Relaxed point defects in RuSi2O6 (P42/mnm)

Each is one defect in a periodic cell, named by the atoms that it adds and removes. Nearby atoms may have rearranged, and its site needn't be the most stable one. Unless it was free, the lattice is the bulk crystal's, which may come from another functional.

One O vacancy (O95Ru16Si32, net moment 0.1 μB), relaxed in r2SCAN:
143
Lattice="4.309 4.309 -8.4462 0 0 -16.8924 0.0006 17.2354 -16.8924" pbc="T T T"
Si 4.307 17.249 -36.571
O 3.449 18.13 -35.303
O 2.915 15.853 -33.801
O 1.407 18.614 -33.776
O 3.441 13.795 -32.251
Si 2.151 15.086 -32.341
O 0.888 16.348 -32.239
O 3.439 18.107 -32.246
O 3.025 11.65 -31.091
O 1.283 14.19 -31.083
O 3.046 15.953 -31.083
O 3.039 20.271 -31.107
Si 0.009 17.227 -30.984
O 3.543 9.4 -29.57
O 3.538 13.698 -29.556
Ru 2.157 15.079 -29.556
O 0.778 16.458 -29.557
Ru 2.189 19.403 -29.553
O 3.555 18.019 -29.544
Si 0.003 17.233 -28.149
Si 4.296 17.238 -28.125
O 3.025 11.647 -28.027
O 1.283 14.199 -28.023
O 3.037 15.953 -28.023
O 3.147 20.297 -27.971
O 3.438 9.49 -26.875
O 0.857 12.036 -26.869
O 3.434 13.802 -26.873
O 0.878 16.359 -26.879
O 3.415 18.096 -26.857
Si 2.16 10.765 -26.755
Si 2.156 15.08 -26.755
O 2.93 7.236 -25.341
Ru 0.039 8.579 -25.311
Ru 4.308 8.614 -25.342
O 1.385 9.991 -25.336
O 2.925 11.548 -25.341
Ru 0.007 12.937 -25.33
Ru 4.307 12.929 -25.341
O 1.385 14.305 -25.334
O 2.931 15.851 -25.334
Ru 4.299 17.229 -25.33
O 2.931 20.139 -25.33
Si 2.178 6.44 -23.929
Si 2.157 10.772 -23.921
Si 2.151 15.085 -23.904
O 3.449 5.169 -23.828
O 0.888 7.73 -23.783
O 3.429 9.487 -23.809
O 0.877 12.054 -23.804
O 3.426 13.81 -23.811
O 0.877 16.359 -23.822
O 3.438 18.106 -23.799
O 1.298 5.575 -22.65
O 3.043 7.32 -22.65
O 1.274 18.506 -22.661
O 3.022 3.021 -22.628
O 1.277 9.902 -22.644
O 3.026 11.653 -22.648
O 1.277 14.216 -22.639
O 3.02 15.959 -22.639
Si 0 8.618 -22.521
Si 0.019 12.941 -22.521
Si 4.28 12.957 -22.537
Si 4.295 17.217 -22.521
O 3.539 5.079 -21.119
Ru 2.16 6.458 -21.119
O 0.777 7.841 -21.112
O 3.527 9.384 -21.124
Ru 2.156 10.773 -21.114
O 0.798 12.179 -21.091
O 3.513 13.723 -21.093
Ru 2.113 15.123 -21.077
O 0.726 16.51 -21.111
O 3.526 17.99 -21.098
Ru 2.142 19.356 -21.107
Si 0.001 4.305 -19.708
Si 0.001 8.617 -19.698
O 3.012 3.013 -19.575
O 1.281 5.584 -19.587
O 3.034 7.337 -19.587
O 1.28 9.902 -19.581
O 3.043 11.638 -19.584
O 1.238 14.317 -19.481
O 2.919 15.998 -19.481
O 1.248 18.398 -19.525
O 0.861 3.413 -18.434
O 3.435 5.183 -18.435
O 0.873 7.745 -18.427
O 3.438 9.489 -18.429
O 0.891 12.07 -18.423
O 3.499 13.737 -18.43
Si 2.149 2.15 -18.288
Si 2.155 6.464 -18.317
Si 2.162 10.767 -18.309
Si 2.342 14.894 -18.272
O 2.929 2.943 -16.89
Ru 4.307 4.311 -16.907
O 1.376 5.692 -16.903
O 2.926 7.242 -16.903
O 1.379 10.002 -16.895
O 2.936 11.542 -16.889
O 1.383 14.321 -16.909
Ru 0.031 17.205 -16.906
Si 2.149 2.156 -15.474
Si 2.147 6.472 -15.493
Si 2.155 10.771 -15.475
O 0.876 3.44 -15.361
O 3.426 5.192 -15.381
O 0.863 7.755 -15.364
O 3.44 9.498 -15.363
O 0.873 12.05 -15.357
O 1.288 1.287 -14.181
O 1.262 5.607 -14.219
O 3.011 7.356 -14.219
O 1.275 9.901 -14.201
Si 0.003 4.304 -14.088
Si 4.308 4.31 -14.134
O 3.475 5.143 -12.757
O 0.793 3.548 -12.67
Ru 2.106 6.512 -12.698
O 0.751 7.867 -12.686
Ru 2.154 10.771 -12.668
O 0.749 12.129 -12.645
Si 4.137 4.481 -11.378
Si 0.004 4.308 -11.261
Si 0.021 8.597 -11.275
O 1.266 5.604 -11.161
O 3.014 7.352 -11.161
O 1.296 1.297 -11.129
O 1.289 9.884 -11.138
O 0.896 3.448 -9.987
O 3.407 5.211 -10.003
O 0.891 7.728 -9.978
Si 2.149 6.469 -9.87
Si 2.159 2.16 -9.841
O 1.366 1.38 -8.444
Ru 0.004 4.31 -8.45
O 1.382 5.688 -8.449
Si 2.153 2.16 -7.028
O 0.869 3.433 -6.914
Si 0.005 4.306 -5.642
O 0.761 3.516 -4.224
